Relaxed crystal structures

Rh5In3 (Cmmm), relaxed in r2SCAN:
{"group": "Cmmm", "cell": {"a": 6.904, "b": 8.57, "c": 4.283}, "sites": [["Rh", "2a", 0, 0, 0], ["Rh", "4e", 0.25, 0.25, 0], ["Rh", "4h", 0.2677, 0, 0.5], ["In", "2b", 0.5, 0, 0], ["In", "4j", 0, 0.2282, 0.5]]}

Rh2InSb (Fm-3m), relaxed in r2SCAN:
{"group": "Fm-3m", "cell": {"a": 6.476}, "sites": [["Rh", "8c", 0.25, 0.25, 0.25], ["In", "4a", 0, 0, 0], ["Sb", "4b", 0.5, 0.5, 0.5]]}

RhInBi (Fmmm), relaxed in r2SCAN:
{"group": "Fmmm", "cell": {"a": 9.349, "b": 9.436, "c": 5.825}, "sites": [["Rh", "8f", 0.25, 0.25, 0.25], ["In", "8g", 0.1711, 0, 0], ["Bi", "8h", 0, 0.3348, 0]]}

RhInSn (Fmmm), relaxed in r2SCAN:
{"group": "Fmmm", "cell": {"a": 8.961, "b": 9.233, "c": 5.736}, "sites": [["Rh", "8f", 0.25, 0.25, 0.25], ["In", "8g", 0.1748, 0, 0], ["Sn", "8h", 0, 0.3349, 0]]}

Rh2InPb3 (Fmm2), relaxed in r2SCAN:
{"group": "Fmm2", "cell": {"a": 9.415, "b": 5.824, "c": 9.404}, "sites": [["Rh", "8b", 0.25, 0.25, 0.25], ["In", "4a", 0, 0, 0.178], ["Pb", "4a", 0, 0, 0.8435], ["Pb", "8d", 0.3349, 0, 0.0038]]}

RhIn2 (Cmcm), relaxed in r2SCAN:
{"group": "Cmcm", "cell": {"a": 3.045, "b": 17.778, "c": 4.504}, "sites": [["Rh", "4c", 0, 0.0693, 0.25], ["In", "4c", 0, 0.4345, 0.25], ["In", "4c", 0, 0.6998, 0.25]]}

RhInSn (F-43m), relaxed in PBEsol:
{"group": "F-43m", "cell": {"a": 6.289}, "sites": [["Rh", "4a", 0, 0, 0], ["In", "4c", 0.25, 0.25, 0.25], ["Sn", "4d", 0.75, 0.75, 0.75]]}

Rh2InSn3 (Fmm2), relaxed in r2SCAN:
{"group": "Fmm2", "cell": {"a": 9.2, "b": 5.674, "c": 9.043}, "sites": [["Rh", "8b", 0.25, 0.25, 0.25], ["In", "4a", 0, 0, 0.163], ["Sn", "4a", 0, 0, 0.8343], ["Sn", "8d", 0.3369, 0, 0.0002]]}

Rh2InSn2Sb (Fmm2), relaxed in r2SCAN:
{"group": "Fmm2", "cell": {"a": 9.066, "b": 5.726, "c": 9.127}, "sites": [["Rh", "8b", 0.25, 0.25, 0.25], ["In", "4a", 0, 0, 0.1609], ["Sb", "4a", 0, 0, 0.8355], ["Sn", "8d", 0.3365, 0, -0.0004]]}

Rh2In3Sb (Fmm2), relaxed in r2SCAN:
{"group": "Fmm2", "cell": {"a": 8.961, "b": 5.761, "c": 9.227}, "sites": [["Rh", "8b", 0.25, 0.25, 0.25], ["In", "4a", 0, 0, 0.1646], ["Sb", "4a", 0, 0, 0.8313], ["In", "8d", 0.3231, 0, 0.0007]]}

Rh2In3As (Fmm2), relaxed in r2SCAN:
{"group": "Fmm2", "cell": {"a": 8.607, "b": 5.712, "c": 9.174}, "sites": [["Rh", "8b", 0.25, 0.25, 0.25], ["In", "4a", 0, 0, 0.152], ["As", "4a", 0, 0, 0.8258], ["In", "8d", 0.3255, 0, -0.0015]]}

Rh2In3Te (Fmm2), relaxed in r2SCAN:
{"group": "Fmm2", "cell": {"a": 8.812, "b": 5.792, "c": 9.445}, "sites": [["Rh", "8b", 0.25, 0.25, 0.25], ["In", "4a", 0, 0, 0.1643], ["Te", "4a", 0, 0, 0.8337], ["In", "8d", 0.329, 0, 0.0011]]}

Rh2In3Sb (Pn-3m), relaxed in r2SCAN:
{"group": "Pn-3m", "origin": 1, "cell": {"a": 6.324}, "sites": [["Rh", "4b", 0.25, 0.25, 0.25], ["In", "6d", 0, 0.5, 0.5], ["Sb", "2a", 0, 0, 0]]}

Rh2In3Sb (I-4m2), relaxed in r2SCAN:
{"group": "I-4m2", "cell": {"a": 4.468, "c": 12.705}, "sites": [["Rh", "4e", 0, 0, 0.1232], ["In", "2c", 0, 0.5, 0.25], ["In", "4f", 0, 0.5, 0.0014], ["Sb", "2d", 0, 0.5, 0.75]]}
